Relaxed structures: I4/m Ti4O5(100) on P4mm PbTiO3(100)

3 cells of Ti4O5(100) on 5 of PbTiO3(100), with [001] along [001]; the film is strained by −0.2% and −1.5% in the plane and +1.6% along its normal. The learned potential PET-MAD placed the film on the substrate, for up to three pairs of terminations. DFT then relaxed up to 6 Å on each side of the interface, with the rest of the substrate held and the rest of the film rigid, and the same atoms of each slab alone.

The strained slab of I4/m Ti4O5(100) alone (60 O and 48 Ti atoms), relaxed in r2SCAN+rVV10:
108
Lattice="0 4.1329 0 -19.4767 0 0 0 0 25.92" pbc="T T F"
O -17.203 3.155 6.66
O -10.711 3.155 6.66
O -4.219 3.155 6.66
O -15.249 1.076 6.987
O -8.757 1.076 6.987
O -2.264 1.076 6.987
Ti -15.408 3.084 7.228
Ti -8.916 3.085 7.228
Ti -2.424 3.085 7.228
O -13.43 3.233 7.586
O -6.938 3.233 7.586
O -0.446 3.233 7.587
Ti -13.527 1.207 7.968
Ti -7.035 1.206 7.968
Ti -0.543 1.207 7.968
Ti -18.063 3.198 8.219
Ti -11.571 3.198 8.219
Ti -5.079 3.198 8.219
O -17.977 1.134 8.55
O -11.484 1.134 8.55
O -4.992 1.134 8.55
Ti -15.867 1.24 9.004
Ti -9.374 1.24 9.004
Ti -2.882 1.24 9.004
O -16.11 3.294 9.113
O -9.618 3.293 9.113
O -3.126 3.293 9.113
O -14.043 1.176 9.823
O -7.551 1.176 9.823
O -1.059 1.176 9.823
O -18.567 3.158 10.299
O -12.075 3.158 10.299
O -5.583 3.158 10.299
Ti -18.656 1.065 10.565
Ti -12.164 1.065 10.565
Ti -5.671 1.065 10.565
O -16.639 1.243 10.998
O -10.147 1.243 10.998
O -3.655 1.243 10.998
Ti -16.708 3.328 11.223
Ti -10.216 3.328 11.223
Ti -3.723 3.328 11.223
Ti -14.688 1.141 11.697
Ti -8.196 1.141 11.697
Ti -1.704 1.141 11.697
O -14.714 3.216 11.89
O -8.222 3.216 11.89
O -1.73 3.216 11.89
Ti -19.15 3.407 12.296
Ti -12.658 3.407 12.296
Ti -6.166 3.407 12.296
O -19.257 1.317 12.55
O -12.765 1.317 12.55
O -6.273 1.317 12.55
O -17.297 3.288 13.099
O -10.805 3.288 13.099
O -4.312 3.288 13.099
O -15.342 1.13 13.647
O -8.85 1.13 13.647
O -2.358 1.13 13.647
Ti -15.442 3.172 13.903
Ti -8.95 3.172 13.903
Ti -2.458 3.172 13.903
O -13.366 3.365 14.336
O -6.874 3.365 14.336
O -0.382 3.365 14.336
Ti -13.457 1.313 14.542
Ti -6.964 1.313 14.542
Ti -0.472 1.313 14.542
Ti -17.861 3.268 15.008
Ti -11.369 3.268 15.008
Ti -4.877 3.268 15.008
O -17.938 1.214 15.198
O -11.446 1.214 15.198
O -4.954 1.214 15.198
Ti -15.878 1.376 15.665
Ti -9.386 1.376 15.665
Ti -2.894 1.376 15.665
O -15.974 3.426 15.866
O -9.482 3.426 15.866
O -2.989 3.426 15.866
O -13.98 1.313 16.446
O -7.488 1.313 16.446
O -0.996 1.313 16.446
O -18.495 3.281 17.023
O -12.003 3.281 17.023
O -5.511 3.281 17.023
Ti -18.565 1.21 17.267
Ti -12.073 1.21 17.267
Ti -5.58 1.21 17.267
O -16.513 1.349 17.767
O -10.021 1.349 17.767
O -3.528 1.349 17.767
Ti -16.526 3.422 17.828
Ti -10.034 3.422 17.828
Ti -3.542 3.422 17.828
Ti -14.502 1.305 18.279
Ti -8.01 1.305 18.279
Ti -1.517 1.305 18.279
O -14.691 3.392 18.634
O -8.199 3.392 18.634
O -1.707 3.392 18.634
Ti -19.155 3.497 18.926
Ti -12.663 3.497 18.926
Ti -6.171 3.497 18.926
O -19.261 1.392 19.29
O -12.769 1.392 19.29
O -6.277 1.392 19.29
